Fr2K6Te3Se (Fmm2)

Fr2K6Te3Se was modelled from FrRb3Te2 (P-4m2; itself a constructed crystal) by replacing 25% of the Te by Se in an ordered pattern, then replacing Rb by K.

Method
We optimised the atoms and lattice with plane-wave r2SCAN in our DFT code, keeping the symmetry. We then ran the hybrid HSE06 (VASP) on the result. For comparison we relaxed it with PBEsol (our DFT code).

Computing times, on virtual CPUs of a shared AMD EPYC server
Method | k-points | One run
r2SCAN (our DFT code) | 3×3×3 | 71 s on 2 CPUs
PBEsol (our DFT code) | 3×3×3 | 67 s on 1 CPU
SCAN (VASP) | 3×3×3 | not given
MN15-L (VASP) | 3×3×3 | not given
HSE06 (VASP) | 2×2×2 | not given
DD-RSH-CAM (VASP) | 2×2×2 | not given
One run is the wall time to compute the 12-atom cell from scratch, at fixed geometry with those k-points, plus any analysis of its bands, orbitals and charges, which differs between methods. One run of DD-RSH-CAM (VASP) leaves out the run for its permittivity.

Spin-orbit coupling is left out of the properties listed below, though the crystal holds Te.

Structure
data_Fr2K6Te3Se
_symmetry_space_group_name_H-M 'Fmm2'
_symmetry_Int_Tables_number 42
_cell_length_a 11.765
_cell_length_b 11.822
_cell_length_c 16.676
_cell_angle_alpha 90
_cell_angle_beta 90
_cell_angle_gamma 90
loop_
_atom_site_label
_atom_site_fract_x
_atom_site_fract_y
_atom_site_fract_z
K1 0 0.2466 0.2495
K2 0 0.2572 0.4958
K3 0.2569 0 0.4984
Se1 0 0 0.8889
Te1 0 0 0.3831
Te2 0.25 0.25 0.1155
Fr1 0.2638 0 0.2548

Properties
Property | r2SCAN | HSE06 | PBEsol
Band gap (eV) | 1.99 | 2.38 | 1.58
Formation energy (eV/atom) | −1.186 | n/a | −0.972
Volume per atom (Å³) | 48.32 | n/a | 46.40
Mean static permittivity | n/a | n/a | 7.3
Bulk modulus (GPa) | n/a | n/a | 14
Harmonic-mean electron mass (m_e) | 0.314 | n/a | 0.290

In r2SCAN the gap is indirect; the valence edge is mainly Te p and Se p; the conduction edge is mainly K s and Fr s. The hybrid DD-RSH-CAM in the program VASP disagrees on the band gap, giving 3.44 eV.

Stability
At 0 K, r2SCAN finds a vibration that is very soft or unstable, though PBEsol finds no imaginary vibration at the zone centre.